Relaxed structures: Pm-3m YbIn(111) on Pm-3m NbRh3(111)

1 cell of YbIn(111) on 1 of NbRh3(111), with [01-1] along [10-1]; the film is strained by +3.2% and +3.2% in the plane and −0.7% along its normal. The learned potential PET-MAD placed the film on the substrate, for up to three pairs of terminations. DFT then relaxed up to 6 Å on each side of the interface, with the rest of the substrate held and the rest of the film rigid, and the same atoms of each slab alone.

The interface (6 In, 6 Nb, 18 Rh and 6 Yb atoms), relaxed in r2SCAN+rVV10:
36
Lattice="5.4584 0 0 -2.7292 4.7271 0 0 0 38.4" pbc="T T F"
Rh 0.001 1.598 6.784
Rh -1.35 3.929 6.782
Rh 1.344 3.933 6.781
Nb 2.73 1.577 6.882
Nb -0.005 3.155 8.884
Rh 1.36 0.788 8.988
Rh 4.095 0.787 8.989
Rh 2.728 3.155 8.989
Nb 0 0 11.208
Rh 2.729 0 11.208
Rh -1.365 2.364 11.208
Rh 1.365 2.364 11.208
Rh 0.001 1.578 13.422
Nb 2.733 1.573 13.385
Rh -1.363 3.938 13.422
Rh 1.363 3.937 13.422
Rh 1.358 0.784 15.641
Rh 4.107 0.78 15.64
Rh 2.729 3.159 15.641
Nb -0.002 3.152 15.723
Rh 2.733 0.018 17.846
Rh 4.079 2.35 17.846
Rh 1.386 2.35 17.841
Nb -2.719 4.721 17.815
In 0.012 3.143 19.998
Yb 2.738 1.568 20.364
In -2.718 4.716 21.764
Yb 0.003 3.143 23.027
In 2.72 1.575 23.886
Yb 5.445 0.002 25.05
In -0.014 3.153 26.122
Yb 2.714 1.572 27.243
In 5.442 0.001 28.344
Yb -0.015 3.157 29.448
In 2.71 1.583 30.573
Yb 5.44 0.002 31.584

The strained slab of Pm-3m YbIn(111) alone (6 In and 6 Yb atoms), relaxed in r2SCAN+rVV10:
12
Lattice="5.4584 0 0 -2.7292 4.7271 0 0 0 25.6" pbc="T T F"
In 0.018 3.131 6.965
Yb 2.744 1.556 7.907
In -2.701 4.7 8.712
Yb 0.018 3.129 10.058
In 2.748 1.554 11.161
Yb 2.735 4.713 12.176
In 0.006 3.138 13.249
Yb 2.734 1.556 14.369
In 2.732 4.712 15.47
Yb 0.005 3.141 16.574
In 2.73 1.567 17.699
Yb 2.731 4.713 18.71

The interface (6 In, 6 Nb, 18 Rh and 6 Yb atoms), relaxed in r2SCAN+rVV10:
36
Lattice="5.4584 0 0 -2.7292 4.7271 0 0 0 38.4" pbc="T T F"
Rh 0.001 1.598 6.839
Rh -1.35 3.929 6.837
Rh 1.344 3.933 6.836
Nb 2.73 1.577 6.937
Nb -0.005 3.155 8.94
Rh 1.36 0.788 9.044
Rh 4.095 0.787 9.044
Rh 2.728 3.155 9.044
Nb 0 0 11.263
Rh 2.729 0 11.263
Rh -1.365 2.364 11.263
Rh 1.365 2.364 11.263
Nb 2.734 1.573 13.438
Rh 0.001 1.576 13.478
Rh -1.363 3.939 13.481
Rh 1.365 3.939 13.478
Rh 1.361 0.787 15.708
Rh 4.103 0.784 15.709
Rh 2.729 3.156 15.709
Nb 0 3.152 15.758
Nb -2.716 4.721 17.842
Rh -1.35 2.369 17.918
Rh 1.355 2.37 17.916
Rh 0.004 4.715 17.918
Yb 2.739 1.576 20.129
In 0.012 3.15 20.242
Yb 0.011 0.002 21.737
In 2.731 1.585 23.095
Yb 0.005 3.159 23.782
In -0.009 0.016 25.066
Yb 2.72 1.592 26.139
In -0.009 3.174 27.206
Yb 5.448 0.017 28.294
In 2.72 1.593 29.848
Yb -0.008 3.173 30.599
In -0.008 0.03 31.431

The strained slab of Pm-3m YbIn(111) alone (6 In and 6 Yb atoms), relaxed in r2SCAN+rVV10:
12
Lattice="5.4584 0 0 -2.7292 4.7271 0 0 0 25.6" pbc="T T F"
Yb 2.729 1.593 7.06
In -0.001 3.169 7.962
Yb 0.015 0.006 9.093
In 2.756 1.574 10.225
Yb 0.02 3.153 11.269
In 0.009 0.007 12.353
Yb 2.738 1.583 13.425
In 0.009 3.165 14.493
Yb 0.007 0.008 15.581
In 2.738 1.584 17.134
Yb 0.01 3.164 17.885
In 0.01 0.021 18.717
